Relaxed structures from a DFT study of Co on Mo's site beside a vacancy of S in free-standing monolayer 2H-MoS2

They can include metastable forms and reference structures, such as a clean host or a free molecule. Learned potentials proposed many of the starting structures, and made any amorphous part.

A slab (CoMo35S71, charge +2, net moment 1 μB), relaxed in r2SCAN+rVV10:
107
Lattice="19.0338 0 0 -9.5169 16.4837 0 0 0 19" pbc="T T F"
S 3.158 1.854 7.93
S 15.875 1.854 7.929
S -1.608 4.576 7.938
S 1.608 4.576 7.939
S -6.338 12.801 7.939
S 6.337 12.801 7.938
S 9.517 12.787 7.928
S -7.953 15.542 7.901
S 7.953 15.542 7.901
S -4.764 15.569 7.94
S 4.763 15.569 7.939
S 6.339 1.847 7.964
S 9.516 1.842 7.973
S 12.693 1.847 7.963
S 4.764 4.582 7.981
S 7.931 4.583 7.984
S 11.102 4.583 7.983
S 14.269 4.582 7.98
S -3.181 7.32 7.976
S -0.001 7.319 7.969
S 3.18 7.32 7.977
S 6.348 7.32 7.982
S 9.516 7.319 7.984
S 12.685 7.32 7.981
S -4.763 10.064 7.97
S -1.59 10.068 7.966
S 1.588 10.068 7.967
S 4.761 10.063 7.971
S 7.93 10.056 7.967
S 11.102 10.056 7.967
S -3.172 12.817 7.955
S -0.001 12.821 7.961
S 3.171 12.817 7.954
S -1.589 15.576 7.959
S 1.587 15.576 7.959
S 0 1.688 8.152
Co 9.517 16.233 9.314
Mo 3.14 0.004 9.467
Mo 6.33 0.012 9.508
Mo 9.516 0.005 9.52
Mo 12.703 0.012 9.507
Mo 15.893 0.004 9.466
Mo 4.743 2.743 9.527
Mo 7.926 2.748 9.533
Mo 11.107 2.748 9.533
Mo 14.289 2.743 9.526
Mo -1.578 2.795 9.479
Mo 1.577 2.795 9.48
Mo -0.001 5.461 9.508
Mo 3.169 5.487 9.538
Mo 6.344 5.494 9.543
Mo 9.516 5.492 9.544
Mo 12.689 5.494 9.542
Mo 15.864 5.487 9.538
Mo -1.589 8.235 9.525
Mo 1.588 8.235 9.525
Mo 4.761 8.238 9.536
Mo 7.931 8.239 9.538
Mo 11.102 8.239 9.538
Mo 14.271 8.238 9.535
Mo -3.177 10.991 9.52
Mo -0.001 10.987 9.519
Mo 3.176 10.991 9.52
Mo 6.352 10.989 9.52
Mo 9.516 10.985 9.516
Mo 12.68 10.989 9.52
Mo -7.933 13.737 9.471
Mo -4.77 13.737 9.5
Mo -1.592 13.741 9.513
Mo 1.591 13.741 9.513
Mo 4.769 13.737 9.499
Mo 7.932 13.737 9.471
S -8.044 15.661 10.927
S 8.043 15.661 10.926
S 3.089 1.834 11.044
S 15.944 1.834 11.043
S 9.516 12.842 11.046
S -4.797 15.578 11.041
S 4.796 15.578 11.04
S 6.331 1.825 11.081
S 9.517 1.827 11.086
S 12.702 1.825 11.08
S -1.556 4.549 11.078
S 1.554 4.549 11.079
S 4.754 4.57 11.091
S 7.929 4.573 11.099
S 11.104 4.573 11.098
S 14.278 4.569 11.09
S -3.17 7.325 11.089
S -0.001 7.306 11.072
S 3.168 7.326 11.089
S 6.344 7.328 11.099
S 9.516 7.325 11.099
S 12.688 7.327 11.098
S -4.764 10.082 11.082
S -1.588 10.074 11.077
S 1.586 10.075 11.077
S 4.763 10.082 11.082
S 7.933 10.081 11.085
S 11.099 10.081 11.085
S -6.363 12.842 11.058
S -3.183 12.831 11.068
S 0 12.826 11.069
S 3.182 12.831 11.068
S 6.362 12.843 11.058
S -1.599 15.573 11.068
S 1.598 15.573 11.068

A slab (CoMo35S71, charge +2, net moment 1 μB), relaxed in r2SCAN+rVV10:
107
Lattice="19.0338 0 0 -9.5169 16.4837 0 0 0 19" pbc="T T F"
S 3.123 1.847 7.947
S 6.33 1.845 7.944
S 9.519 1.833 7.94
S 12.71 1.841 7.941
S 15.929 1.84 7.944
S -1.599 4.621 7.913
S 1.608 4.628 7.91
S 4.768 4.596 7.944
S 7.934 4.573 7.941
S 11.104 4.572 7.939
S 14.271 4.589 7.943
S 6.348 7.321 7.94
S 9.518 7.309 7.941
S 12.688 7.319 7.938
S -3.182 7.353 7.936
S 3.182 7.356 7.938
S 7.926 10.041 7.941
S 11.106 10.043 7.94
S -4.756 10.069 7.94
S -1.588 10.085 7.942
S 1.581 10.084 7.942
S 4.748 10.064 7.94
S -6.328 12.781 7.931
S -3.176 12.826 7.944
S -0.004 12.833 7.944
S 3.166 12.823 7.943
S 6.311 12.765 7.927
S 9.512 12.756 7.947
S -4.78 15.569 7.943
S -1.598 15.581 7.946
S 1.595 15.579 7.945
S 4.779 15.565 7.946
S -0.001 7.336 7.95
S -7.958 15.508 7.979
S 7.933 15.475 7.961
Mo 6.322 0.013 9.5
Mo 9.517 0.008 9.499
Mo 12.711 0.011 9.498
S 0.018 1.378 9.503
Mo 7.93 2.746 9.499
Mo 11.111 2.744 9.498
Mo 4.744 2.767 9.5
Mo 14.298 2.756 9.497
Mo -1.62 2.905 9.498
Mo 1.635 2.921 9.5
Mo -3.187 5.531 9.498
Mo 0.003 5.485 9.499
Mo 3.191 5.537 9.501
Mo 6.352 5.497 9.5
Mo 9.52 5.482 9.499
Mo 12.687 5.494 9.498
Mo 4.763 8.243 9.501
Mo 7.93 8.221 9.501
Mo 11.105 8.222 9.5
Mo 14.27 8.244 9.5
Mo -1.594 8.256 9.5
Mo 1.591 8.257 9.501
Mo 9.516 10.941 9.501
Mo -3.175 10.993 9.5
Mo -0.003 10.999 9.501
Mo 3.168 10.99 9.501
Mo 6.334 10.955 9.501
Mo 12.691 10.963 9.501
Mo 7.875 13.638 9.5
Mo -4.772 13.73 9.501
Mo -1.593 13.747 9.5
Mo 1.587 13.745 9.5
Mo 4.762 13.721 9.5
Mo 11.137 13.656 9.501
Co 9.477 15.809 9.501
Mo -6.346 16.48 9.5
Mo 6.362 16.462 9.499
S -0.001 7.335 11.05
S -7.958 15.508 11.022
S 7.932 15.475 11.039
S 3.123 1.847 11.053
S 6.331 1.845 11.056
S 9.52 1.834 11.057
S 12.71 1.842 11.054
S 15.928 1.841 11.052
S -1.6 4.62 11.084
S 1.607 4.628 11.09
S 4.768 4.596 11.057
S 7.935 4.573 11.058
S 11.105 4.571 11.057
S 14.271 4.588 11.052
S 6.348 7.32 11.062
S 9.519 7.307 11.059
S 12.688 7.318 11.06
S -3.182 7.351 11.062
S 3.181 7.355 11.065
S 7.926 10.04 11.061
S 11.107 10.042 11.061
S -4.755 10.067 11.061
S -1.588 10.084 11.059
S 1.581 10.084 11.06
S 4.748 10.064 11.063
S -6.328 12.781 11.071
S -3.176 12.826 11.057
S -0.003 12.833 11.056
S 3.166 12.824 11.058
S 6.31 12.765 11.074
S 9.512 12.756 11.055
S -4.779 15.569 11.058
S -1.597 15.582 11.054
S 1.596 15.581 11.053
S 4.778 15.566 11.052

A slab (CoMo35S71, charge +2, net moment 3 μB), relaxed in r2SCAN+rVV10:
107
Lattice="19.0338 0 0 -9.5169 16.4837 0 0 0 19" pbc="T T F"
S 3.181 1.841 7.923
S 15.851 1.841 7.923
S -1.604 4.569 7.946
S 1.602 4.569 7.946
S -6.333 12.799 7.944
S 6.331 12.799 7.944
S 9.516 12.798 7.939
S -7.93 15.532 7.902
S 7.928 15.532 7.902
S -4.75 15.56 7.935
S 4.747 15.56 7.935
S 6.346 1.844 7.963
S 9.516 1.838 7.973
S 12.686 1.844 7.963
S 4.762 4.585 7.98
S 7.931 4.584 7.985
S 11.101 4.584 7.985
S 14.269 4.585 7.98
S -3.178 7.317 7.985
S -0.001 7.313 7.981
S 3.176 7.317 7.985
S 6.346 7.324 7.988
S 9.516 7.325 7.99
S 12.686 7.324 7.988
S -4.761 10.063 7.98
S -1.588 10.062 7.979
S 1.586 10.062 7.979
S 4.759 10.063 7.98
S 7.93 10.064 7.976
S 11.102 10.064 7.976
S -3.169 12.81 7.965
S -0.001 12.814 7.971
S 3.167 12.81 7.965
S -1.585 15.569 7.963
S 1.583 15.569 7.963
S -0.001 1.639 8.207
Co 9.516 16.155 9.318
Mo 3.175 0.012 9.464
Mo 6.336 0.005 9.507
Mo 9.516 0.003 9.521
Mo 12.696 0.005 9.507
Mo 15.857 0.012 9.464
Mo 4.755 2.747 9.52
Mo 7.928 2.747 9.53
Mo 11.104 2.747 9.53
Mo 14.276 2.747 9.52
Mo -1.602 2.773 9.47
Mo 1.6 2.773 9.47
Mo -0.001 5.462 9.52
Mo 3.167 5.483 9.539
Mo 6.344 5.494 9.542
Mo 9.516 5.494 9.543
Mo 12.688 5.494 9.542
Mo 15.865 5.483 9.54
Mo -1.589 8.229 9.534
Mo 1.587 8.229 9.534
Mo 4.76 8.236 9.541
Mo 7.93 8.243 9.542
Mo 11.102 8.243 9.542
Mo 14.272 8.236 9.541
Mo -3.175 10.985 9.529
Mo -0.001 10.983 9.529
Mo 3.173 10.986 9.529
Mo 6.348 10.99 9.526
Mo 9.516 10.991 9.522
Mo 12.684 10.99 9.526
Mo -7.92 13.739 9.476
Mo -4.765 13.735 9.504
Mo -1.59 13.737 9.519
Mo 1.588 13.737 9.519
Mo 4.763 13.735 9.505
Mo 7.918 13.739 9.476
S -8.021 15.66 10.926
S 8.019 15.66 10.926
S 3.115 1.828 11.044
S 15.917 1.828 11.044
S 9.516 12.855 11.047
S -4.785 15.576 11.045
S 4.783 15.576 11.045
S 6.334 1.824 11.075
S 9.516 1.827 11.082
S 12.698 1.824 11.075
S -1.564 4.533 11.08
S 1.562 4.534 11.08
S 4.755 4.567 11.088
S 7.929 4.572 11.094
S 11.103 4.572 11.094
S 14.277 4.567 11.088
S -3.171 7.316 11.092
S -0.001 7.299 11.079
S 3.169 7.316 11.092
S 6.344 7.326 11.098
S 9.516 7.327 11.097
S 12.687 7.326 11.098
S -4.763 10.079 11.086
S -1.588 10.068 11.084
S 1.586 10.068 11.084
S 4.761 10.079 11.086
S 7.933 10.085 11.087
S 11.098 10.085 11.087
S -6.358 12.844 11.064
S -3.182 12.828 11.071
S -0.001 12.824 11.074
S 3.18 12.828 11.071
S 6.356 12.844 11.064
S -1.597 15.572 11.069
S 1.595 15.572 11.069

A slab (CoMo35S71, net moment 1 μB), relaxed in r2SCAN+rVV10:
107
Lattice="19.0338 0 0 -9.5169 16.4837 0 0 0 19" pbc="T T F"
S 15.854 1.842 7.921
S 3.191 1.851 7.92
S -1.597 4.564 7.939
S 1.602 4.563 7.939
S -6.334 12.807 7.95
S 6.32 12.794 7.945
S 9.517 12.805 7.944
S 7.905 15.526 7.893
S -7.937 15.551 7.91
S -4.739 15.563 7.93
S 4.733 15.557 7.933
S 6.352 1.847 7.965
S 9.519 1.84 7.98
S 12.687 1.845 7.965
S 4.767 4.591 7.981
S 7.934 4.588 7.992
S 11.104 4.587 7.992
S 14.272 4.587 7.982
S -3.175 7.318 7.985
S 0 7.318 7.973
S 3.174 7.318 7.983
S 6.347 7.327 7.993
S 9.518 7.327 7.997
S 12.689 7.327 7.994
S -4.76 10.065 7.985
S -1.589 10.065 7.978
S 1.583 10.064 7.977
S 4.754 10.06 7.982
S 7.93 10.066 7.982
S 11.104 10.068 7.984
S -3.168 12.813 7.968
S -0.003 12.814 7.971
S 3.16 12.808 7.965
S -1.581 15.569 7.964
S 1.578 15.568 7.965
S 0.005 1.608 8.18
Co 9.482 16.124 9.318
Mo 3.194 0.037 9.453
Mo 6.342 0.004 9.509
Mo 9.516 0.002 9.526
Mo 12.69 0.003 9.51
Mo 15.845 0.015 9.454
Mo 7.93 2.749 9.537
Mo 11.108 2.748 9.537
Mo 14.284 2.748 9.518
Mo -1.566 2.76 9.451
Mo 1.582 2.757 9.452
Mo 4.756 2.754 9.518
Mo -3.16 5.48 9.537
Mo 0.003 5.463 9.512
Mo 3.162 5.482 9.536
Mo 6.345 5.498 9.547
Mo 12.693 5.496 9.548
Mo -4.756 8.237 9.546
Mo -1.586 8.231 9.534
Mo 1.585 8.231 9.533
Mo 4.754 8.235 9.545
Mo 7.93 8.245 9.549
Mo 11.105 8.246 9.55
Mo -6.348 10.997 9.533
Mo -3.173 10.987 9.533
Mo -0.002 10.984 9.531
Mo 3.168 10.985 9.531
Mo 6.342 10.989 9.531
Mo 9.515 10.997 9.527
Mo -4.763 13.742 9.508
Mo -1.588 13.738 9.523
Mo 1.583 13.736 9.523
Mo 4.754 13.733 9.506
Mo 7.904 13.739 9.474
Mo -7.918 13.754 9.479
Mo 9.519 5.496 9.552
S -8.029 15.697 10.908
S 8.003 15.658 10.92
S 3.106 1.841 11.042
S 15.938 1.831 11.036
S 9.513 12.867 11.047
S -4.785 15.586 11.046
S 4.779 15.577 11.044
S 6.332 1.826 11.079
S 9.518 1.827 11.09
S 12.706 1.824 11.079
S -1.541 4.519 11.074
S 1.548 4.519 11.074
S 4.749 4.57 11.09
S 7.929 4.575 11.102
S 11.109 4.574 11.103
S 14.289 4.565 11.09
S -3.162 7.31 11.096
S 0 7.296 11.076
S 3.161 7.31 11.096
S 6.341 7.328 11.105
S 9.518 7.331 11.107
S 12.694 7.327 11.106
S -4.76 10.081 11.092
S -1.587 10.068 11.088
S 1.582 10.067 11.087
S 4.755 10.077 11.091
S 7.932 10.09 11.093
S 11.099 10.092 11.094
S -3.182 12.831 11.076
S -0.003 12.823 11.08
S 3.174 12.826 11.076
S 6.348 12.843 11.066
S -6.36 12.856 11.068
S -1.596 15.572 11.075
S 1.593 15.57 11.075

A slab (CoMo35S71, net moment 1 μB), relaxed in r2SCAN+rVV10:
107
Lattice="19.0338 0 0 -9.5169 16.4837 0 0 0 19" pbc="T T F"
S 6.344 1.843 7.947
S 9.52 1.836 7.944
S 12.7 1.844 7.946
S 15.888 1.838 7.936
S 3.169 1.853 7.931
S -1.602 4.59 7.942
S 1.608 4.581 7.943
S 7.935 4.579 7.947
S 11.107 4.578 7.948
S -3.174 7.341 7.943
S 3.173 7.338 7.94
S 6.345 7.322 7.944
S 9.519 7.316 7.944
S 12.692 7.322 7.946
S 7.923 10.049 7.933
S -4.749 10.066 7.936
S -1.584 10.073 7.939
S 1.578 10.072 7.937
S 4.741 10.056 7.933
S 11.111 10.053 7.935
S -6.316 12.788 7.911
S -3.167 12.82 7.936
S -0.004 12.823 7.936
S 3.156 12.812 7.931
S 6.299 12.765 7.906
S 9.517 12.773 7.92
S -7.932 15.532 7.943
S 7.885 15.484 7.914
S -4.751 15.57 7.924
S -1.585 15.574 7.938
S 1.584 15.573 7.937
S 4.741 15.557 7.923
S 4.763 4.601 7.957
S 14.278 4.595 7.959
S 0.001 7.32 7.953
S -0.002 1.365 9.276
Co 9.468 15.79 9.404
Mo 3.215 0.033 9.476
Mo 6.344 -0.001 9.493
Mo 9.517 0.002 9.496
Mo 12.692 0 9.491
Mo 7.935 2.749 9.502
Mo 11.108 2.747 9.502
Mo 1.673 2.831 9.522
Mo 4.762 2.766 9.504
Mo 14.284 2.758 9.504
Mo 17.382 2.852 9.525
Mo -3.18 5.534 9.517
Mo 0.005 5.484 9.508
Mo 3.181 5.534 9.514
Mo 6.353 5.5 9.506
Mo 9.52 5.491 9.503
Mo 12.688 5.497 9.507
Mo -4.757 8.247 9.502
Mo -1.588 8.249 9.502
Mo 1.589 8.248 9.5
Mo 4.754 8.241 9.5
Mo 7.93 8.233 9.497
Mo 11.106 8.234 9.498
Mo -6.333 10.976 9.489
Mo -3.169 10.989 9.494
Mo -0.003 10.993 9.495
Mo 3.163 10.984 9.492
Mo 6.325 10.962 9.487
Mo 9.515 10.961 9.482
Mo -7.886 13.683 9.465
Mo -4.762 13.732 9.485
Mo -1.585 13.741 9.492
Mo 1.581 13.738 9.491
Mo 4.749 13.717 9.481
Mo 7.868 13.658 9.462
Mo 6.308 16.473 9.471
S -7.989 15.572 10.942
S 7.927 10.063 11.045
S 11.105 10.067 11.045
S -6.334 12.806 11.049
S -3.174 12.825 11.044
S -0.003 12.825 11.049
S 3.164 12.818 11.045
S 6.316 12.784 11.048
S 9.514 12.794 11.018
S 7.936 15.522 10.966
S -4.767 15.566 11.045
S 1.589 15.569 11.049
S 4.759 15.553 11.039
S 3.174 1.831 11.067
S 6.347 1.834 11.052
S 9.521 1.83 11.056
S 12.698 1.832 11.053
S 15.884 1.813 11.059
S -1.59 4.613 11.094
S 1.598 4.601 11.087
S 4.768 4.597 11.06
S 7.936 4.577 11.061
S 11.104 4.576 11.061
S 14.273 4.589 11.061
S 0.002 7.329 11.052
S 6.347 7.33 11.058
S 9.519 7.323 11.056
S 12.689 7.33 11.06
S -3.176 7.355 11.07
S 3.175 7.351 11.069
S -4.754 10.077 11.054
S -1.585 10.081 11.054
S 1.58 10.08 11.054
S 4.746 10.068 11.053
S -1.588 15.57 11.051

A slab (CoMo35S71, net moment 3 μB), relaxed in r2SCAN+rVV10:
107
Lattice="19.0338 0 0 -9.5169 16.4837 0 0 0 19" pbc="T T F"
S 3.189 1.815 7.917
S 6.352 1.834 7.938
S 9.515 1.83 7.935
S 12.68 1.834 7.935
S 15.842 1.815 7.913
S -1.605 4.605 7.916
S 1.604 4.601 7.92
S 4.764 4.591 7.948
S 7.932 4.578 7.937
S 11.099 4.578 7.936
S 14.268 4.592 7.944
S -3.179 7.35 7.931
S 3.177 7.348 7.932
S 6.345 7.327 7.937
S 9.516 7.323 7.937
S 12.687 7.328 7.936
S -4.753 10.072 7.936
S -1.583 10.075 7.937
S 1.582 10.074 7.937
S 4.752 10.071 7.935
S 7.927 10.064 7.937
S 11.106 10.065 7.937
S -6.324 12.796 7.928
S -3.166 12.818 7.938
S -0.001 12.822 7.937
S 3.165 12.817 7.936
S 6.324 12.796 7.926
S 9.517 12.797 7.946
S -4.754 15.557 7.94
S -1.587 15.569 7.938
S 1.585 15.569 7.936
S 4.752 15.557 7.936
S 0 7.318 7.952
S -7.94 15.545 7.982
S 7.942 15.547 7.981
Mo 3.21 0.002 9.502
Mo 6.347 0.001 9.496
Mo 9.516 0 9.493
Mo 12.686 0.001 9.493
Mo 15.821 0.002 9.497
S -0.003 1.475 9.504
Mo 4.778 2.749 9.499
Mo 7.935 2.745 9.494
Mo 11.097 2.745 9.492
Mo 14.255 2.75 9.495
Mo 1.754 2.853 9.504
Mo 17.277 2.857 9.5
Mo -3.187 5.538 9.496
Mo -0.001 5.474 9.5
Mo 3.185 5.537 9.499
Mo 6.352 5.499 9.495
Mo 9.516 5.492 9.492
Mo 12.681 5.499 9.493
Mo -4.76 8.249 9.494
Mo -1.592 8.249 9.496
Mo 1.591 8.249 9.496
Mo 4.759 8.248 9.495
Mo 7.929 8.238 9.493
Mo 11.103 8.238 9.493
Mo -6.336 10.977 9.495
Mo -3.168 10.988 9.494
Mo 0 10.991 9.494
Mo 3.167 10.988 9.494
Mo 6.335 10.977 9.494
Mo 9.516 10.97 9.494
Mo -7.887 13.69 9.497
Mo -4.754 13.723 9.496
Mo -1.584 13.737 9.494
Mo 1.583 13.737 9.493
Mo 4.753 13.723 9.494
Mo 7.887 13.691 9.496
Co 9.518 15.863 9.499
S 4.767 4.593 11.048
S 11.098 4.578 11.049
S 14.265 4.593 11.045
S -0.001 7.322 11.042
S 9.516 7.322 11.048
S 7.927 10.064 11.05
S 0 12.822 11.05
S 3.164 12.817 11.05
S 9.516 12.795 11.045
S -7.942 15.542 11.018
S 7.941 15.544 11.014
S 1.585 15.568 11.049
S 3.192 1.815 11.087
S 6.356 1.833 11.055
S 9.517 1.829 11.051
S 12.677 1.834 11.052
S 15.838 1.814 11.083
S -1.608 4.607 11.081
S 1.605 4.607 11.082
S 7.934 4.578 11.05
S 6.347 7.328 11.051
S 12.686 7.328 11.05
S -3.18 7.351 11.06
S 3.178 7.351 11.061
S -4.753 10.072 11.053
S -1.583 10.076 11.052
S 1.582 10.077 11.052
S 4.752 10.072 11.053
S 11.105 10.063 11.05
S -6.323 12.794 11.064
S -3.164 12.817 11.052
S 6.322 12.795 11.062
S -4.749 15.555 11.056
S -1.584 15.568 11.051
S 4.748 15.555 11.053

A slab (CoMo35S71, net moment 3 μB), relaxed in r2SCAN+rVV10:
107
Lattice="19.0338 0 0 -9.5169 16.4837 0 0 0 19" pbc="T T F"
S 3.169 1.849 7.941
S 15.841 1.853 7.932
S -1.594 4.603 7.936
S -6.317 12.79 7.939
S 9.515 12.794 7.939
S -7.903 15.518 7.89
S 7.934 15.541 7.915
S -4.738 15.56 7.94
S 4.746 15.563 7.948
S 6.342 1.843 7.977
S 9.512 1.837 7.985
S 12.678 1.84 7.975
S 1.594 4.554 7.973
S 4.755 4.585 7.998
S 7.925 4.583 7.996
S 11.096 4.582 7.992
S 14.267 4.592 7.983
S -3.176 7.334 7.978
S 0.006 7.322 7.989
S 3.172 7.314 7.997
S 6.341 7.322 7.998
S 9.512 7.323 7.994
S 12.685 7.326 7.987
S -4.753 10.065 7.977
S -1.58 10.069 7.98
S 1.589 10.066 7.986
S 4.755 10.062 7.989
S 7.925 10.062 7.982
S 11.105 10.061 7.976
S -3.159 12.812 7.966
S 0.004 12.816 7.977
S 3.167 12.812 7.975
S 6.329 12.801 7.951
S -1.58 15.569 7.972
S 1.582 15.569 7.974
S -0.023 1.618 8.256
Co 9.558 16.107 9.3
Mo 3.186 0.007 9.468
Mo 6.341 0.001 9.519
Mo 9.516 0 9.534
Mo 12.691 0.002 9.522
Mo 15.844 0.021 9.482
Mo 4.75 2.745 9.536
Mo 7.925 2.746 9.544
Mo 11.1 2.747 9.542
Mo 1.591 2.759 9.504
Mo 14.27 2.751 9.524
Mo 17.391 2.824 9.489
Mo -3.171 5.505 9.533
Mo -0.006 5.474 9.53
Mo 12.685 5.498 9.544
Mo -4.758 8.243 9.539
Mo -1.587 8.24 9.537
Mo 1.588 8.237 9.547
Mo 7.928 8.242 9.549
Mo 11.102 8.243 9.543
Mo -6.341 10.987 9.525
Mo -3.169 10.988 9.531
Mo 0.002 10.987 9.537
Mo 3.172 10.987 9.54
Mo 6.344 10.992 9.534
Mo 9.518 10.988 9.521
Mo -7.904 13.722 9.468
Mo -4.756 13.731 9.507
Mo -1.584 13.736 9.528
Mo 1.588 13.737 9.531
Mo 4.764 13.736 9.516
Mo 7.92 13.734 9.479
Mo 3.161 5.484 9.558
Mo 6.34 5.493 9.556
Mo 9.513 5.494 9.551
Mo 4.755 8.236 9.553
S -8.015 15.641 10.922
S 8.046 15.678 10.919
S 9.523 12.85 11.042
S 3.116 1.816 11.06
S 6.333 1.821 11.089
S 9.514 1.827 11.096
S 12.696 1.828 11.087
S 15.906 1.823 11.061
S 1.55 4.536 11.098
S -1.578 4.568 11.098
S 4.751 4.566 11.104
S 7.928 4.573 11.107
S 11.103 4.576 11.102
S 14.278 4.578 11.088
S -3.172 7.329 11.095
S -0.003 7.312 11.089
S 3.166 7.319 11.109
S 6.343 7.327 11.11
S 9.517 7.33 11.104
S 12.689 7.33 11.099
S -4.758 10.08 11.089
S -1.586 10.073 11.092
S 1.586 10.074 11.098
S 4.761 10.08 11.098
S 7.935 10.087 11.091
S 11.103 10.085 11.087
S -6.35 12.837 11.065
S -3.177 12.826 11.078
S 0 12.824 11.088
S 3.181 12.829 11.084
S 6.362 12.847 11.073
S -4.781 15.568 11.052
S -1.594 15.568 11.083
S 1.593 15.57 11.085
S 4.782 15.572 11.062

A slab (CoMo35S71, charge +1), relaxed in r2SCAN+rVV10:
107
Lattice="19.0338 0 0 -9.5169 16.4837 0 0 0 19" pbc="T T F"
S 3.172 1.843 7.918
S 15.861 1.842 7.917
S -1.601 4.579 7.926
S 1.6 4.579 7.927
S -6.336 12.802 7.943
S 6.334 12.802 7.942
S 9.516 12.794 7.932
S -7.943 15.544 7.899
S 7.941 15.543 7.899
S -4.748 15.562 7.931
S 4.747 15.561 7.932
S 6.345 1.845 7.959
S 9.516 1.841 7.974
S 12.687 1.845 7.959
S 4.763 4.584 7.976
S 7.931 4.585 7.985
S 11.101 4.585 7.985
S 14.27 4.584 7.975
S -3.178 7.321 7.977
S -0.001 7.324 7.968
S 3.177 7.321 7.978
S 6.346 7.324 7.985
S 9.516 7.323 7.989
S 12.686 7.324 7.985
S -4.761 10.064 7.976
S -1.589 10.069 7.971
S 1.587 10.069 7.971
S 4.76 10.064 7.977
S 7.929 10.061 7.974
S 11.103 10.061 7.974
S -3.169 12.814 7.96
S -0.001 12.819 7.966
S 3.168 12.814 7.96
S -1.584 15.572 7.96
S 1.583 15.572 7.96
S -0.001 1.661 8.128
Co 9.515 16.209 9.308
Mo -1.568 2.785 9.446
Mo 1.567 2.785 9.446
Mo 3.162 0.008 9.454
Mo 6.335 0.008 9.505
Mo 9.516 0.004 9.521
Mo 12.698 0.008 9.505
Mo 15.87 0.008 9.454
Mo 4.747 2.746 9.514
Mo 7.925 2.748 9.532
Mo 11.107 2.748 9.532
Mo 14.285 2.745 9.514
Mo -3.163 5.482 9.53
Mo -0.001 5.466 9.505
Mo 3.162 5.482 9.531
Mo 6.341 5.494 9.541
Mo 9.516 5.493 9.545
Mo 12.691 5.494 9.541
Mo -1.589 8.235 9.527
Mo 1.587 8.235 9.527
Mo 4.758 8.237 9.539
Mo 7.93 8.241 9.542
Mo 11.103 8.241 9.542
Mo 14.275 8.237 9.538
Mo -3.175 10.989 9.526
Mo -0.001 10.987 9.525
Mo 3.173 10.989 9.526
Mo 6.349 10.991 9.525
Mo 9.516 10.991 9.52
Mo 12.683 10.992 9.525
Mo -7.93 13.744 9.471
Mo -4.766 13.738 9.502
Mo -1.59 13.74 9.518
Mo 1.589 13.74 9.518
Mo 4.765 13.738 9.502
Mo 7.928 13.744 9.471
S -8.036 15.679 10.914
S 8.033 15.677 10.914
S 3.085 1.838 11.03
S 15.948 1.838 11.03
S 9.516 12.855 11.046
S -4.792 15.581 11.04
S 4.79 15.581 11.04
S 6.326 1.826 11.076
S 9.516 1.828 11.085
S 12.707 1.826 11.076
S -1.546 4.534 11.072
S 1.544 4.534 11.072
S 4.747 4.564 11.085
S 7.926 4.573 11.097
S 11.106 4.573 11.097
S 14.286 4.564 11.084
S -3.166 7.314 11.089
S -0.001 7.303 11.07
S 3.164 7.314 11.089
S 6.341 7.325 11.1
S 9.516 7.326 11.101
S 12.691 7.325 11.1
S -4.762 10.08 11.086
S -1.587 10.071 11.082
S 1.586 10.071 11.082
S 4.76 10.08 11.086
S 7.933 10.085 11.088
S 11.099 10.085 11.088
S -6.363 12.849 11.06
S -3.182 12.831 11.071
S -0.001 12.826 11.075
S 3.181 12.83 11.071
S 6.361 12.848 11.06
S -1.598 15.574 11.07
S 1.597 15.574 11.07
